Relaxed crystal structures

Cu4BeP2 (Ibam), relaxed in r2SCAN:
{"group": "Ibam", "cell": {"a": 10.932, "b": 5.61, "c": 5.491}, "sites": [["Be", "4a", 0, 0, 0.25], ["Cu", "8j", 0.0921, 0.6643, 0], ["Cu", "8f", 0.2265, 0, 0.25], ["P", "8j", 0.1142, 0.2517, 0]]}

CaCu4P2 (Cmmm), relaxed in r2SCAN:
{"group": "Cmmm", "cell": {"a": 3.878, "b": 13.252, "c": 3.886}, "sites": [["Ca", "2a", 0, 0, 0], ["Cu", "4j", 0, 0.1861, 0.5], ["Cu", "4i", 0, 0.3142, 0], ["P", "4j", 0, 0.4092, 0.5]]}

CaCu4N2 (P42/mnm), relaxed in r2SCAN:
{"group": "P4_2/mnm", "cell": {"a": 7.401, "c": 3.003}, "sites": [["Ca", "2a", 0, 0, 0], ["Cu", "8i", 0.1275, 0.636, 0], ["N", "4f", 0.313, 0.313, 0]]}

MgCu4Sb2 (P4/mmm), relaxed in r2SCAN:
{"group": "P4/mmm", "cell": {"a": 4.389, "c": 6.257}, "sites": [["Mg", "1a", 0, 0, 0], ["Cu", "4i", 0, 0.5, 0.2725], ["Sb", "1c", 0.5, 0.5, 0], ["Sb", "1b", 0, 0, 0.5]]}

MgCu4As2 (P42/mnm), relaxed in r2SCAN:
{"group": "P4_2/mnm", "cell": {"a": 7.287, "c": 3.888}, "sites": [["Mg", "2a", 0, 0, 0], ["Cu", "8i", 0.1567, 0.5858, 0], ["As", "4f", 0.2803, 0.2803, 0]]}

MgCu4As2 (P42/mnm), relaxed in PBEsol:
{"group": "P4_2/mnm", "cell": {"a": 7.263, "c": 3.864}, "sites": [["Mg", "2a", 0, 0, 0], ["Cu", "8i", 0.1559, 0.5863, 0], ["As", "4f", 0.2808, 0.2808, 0]]}
